Relaxed crystal structures

LaRh6Ge4 (P-6m2), relaxed in r2SCAN:
{"group": "P-6m2", "cell": {"a": 7.175, "c": 3.883}, "sites": [["La", "1a", 0, 0, 0], ["Rh", "3j", 0.5329, 0.4671, 0], ["Rh", "3k", 0.2013, 0.7987, 0.5], ["Ge", "1c", "1/3", "2/3", 0], ["Ge", "3k", 0.7999, 0.2001, 0.5]]}

MgRh6P4 (P-6m2), relaxed in r2SCAN:
{"group": "P-6m2", "cell": {"a": 7.023, "c": 3.535}, "sites": [["Mg", "1a", 0, 0, 0], ["Rh", "3j", 0.5339, 0.4661, 0], ["Rh", "3k", 0.1925, 0.8075, 0.5], ["P", "1c", "1/3", "2/3", 0], ["P", "3k", 0.8136, 0.1864, 0.5]]}

KRh6Ge4 (P-6m2), relaxed in r2SCAN:
{"group": "P-6m2", "cell": {"a": 7.225, "c": 3.81}, "sites": [["K", "1a", 0, 0, 0], ["Rh", "3j", 0.5339, 0.4661, 0], ["Rh", "3k", 0.202, 0.798, 0.5], ["Ge", "1c", "1/3", "2/3", 0], ["Ge", "3k", 0.8008, 0.1992, 0.5]]}

SrRh6Sb4 (P-6m2), relaxed in r2SCAN:
{"group": "P-6m2", "cell": {"a": 7.605, "c": 4.047}, "sites": [["Sr", "1a", 0, 0, 0], ["Rh", "3j", 0.5355, 0.4645, 0], ["Rh", "3k", 0.2037, 0.7963, 0.5], ["Sb", "1c", "1/3", "2/3", 0], ["Sb", "3k", 0.8088, 0.1912, 0.5]]}

SrRh2Sb2 (P4/nmm), no spin, relaxed in r2SCAN:
{"group": "P4/nmm", "origin": 2, "cell": {"a": 4.601, "c": 10.455}, "sites": [["Sr", "2c", 0.25, 0.25, 0.249], ["Rh", "2a", 0.75, 0.25, 0], ["Rh", "2c", 0.25, 0.25, 0.6217], ["Sb", "2b", 0.75, 0.25, 0.5], ["Sb", "2c", 0.25, 0.25, 0.8737]]}

SrRh6Tl4 (P-6m2), relaxed in r2SCAN:
{"group": "P-6m2", "cell": {"a": 7.561, "c": 4.374}, "sites": [["Sr", "1a", 0, 0, 0], ["Rh", "3j", 0.5419, 0.4581, 0], ["Rh", "3k", 0.2113, 0.7887, 0.5], ["Tl", "1c", "1/3", "2/3", 0], ["Tl", "3k", 0.8067, 0.1933, 0.5]]}

LaRh6In4 (P-6m2), relaxed in r2SCAN:
{"group": "P-6m2", "cell": {"a": 7.486, "c": 4.218}, "sites": [["La", "1a", 0, 0, 0], ["Rh", "3j", 0.537, 0.463, 0], ["Rh", "3k", 0.205, 0.795, 0.5], ["In", "1c", "1/3", "2/3", 0], ["In", "3k", 0.8006, 0.1994, 0.5]]}

SrRh6Bi4 (P-6m2), relaxed in r2SCAN:
{"group": "P-6m2", "cell": {"a": 7.797, "c": 4.173}, "sites": [["Sr", "1a", 0, 0, 0], ["Rh", "3j", 0.5377, 0.4623, 0], ["Rh", "3k", 0.2046, 0.7954, 0.5], ["Bi", "1c", "1/3", "2/3", 0], ["Bi", "3k", 0.8103, 0.1897, 0.5]]}

NaRh6Sn4 (P-6m2), relaxed in r2SCAN:
{"group": "P-6m2", "cell": {"a": 7.593, "c": 3.983}, "sites": [["Na", "1a", 0, 0, 0], ["Rh", "3j", 0.5346, 0.4654, 0], ["Rh", "3k", 0.2026, 0.7974, 0.5], ["Sn", "1c", "1/3", "2/3", 0], ["Sn", "3k", 0.807, 0.193, 0.5]]}

Rh6Sn4B (P-6m2), relaxed in r2SCAN:
{"group": "P-6m2", "cell": {"a": 5.534, "c": 7.143}, "sites": [["B", "1c", "1/3", "2/3", 0], ["Rh", "6n", 0.5014, 0.4986, 0.1988], ["Sn", "2g", 0, 0, 0.2205], ["Sn", "1d", "1/3", "2/3", 0.5], ["Sn", "1f", "2/3", "1/3", 0.5]]}

KRh6Sn4 (P-6m2), relaxed in r2SCAN:
{"group": "P-6m2", "cell": {"a": 7.616, "c": 4.051}, "sites": [["K", "1a", 0, 0, 0], ["Rh", "3j", 0.5345, 0.4655, 0], ["Rh", "3k", 0.2047, 0.7953, 0.5], ["Sn", "1c", "1/3", "2/3", 0], ["Sn", "3k", 0.804, 0.196, 0.5]]}
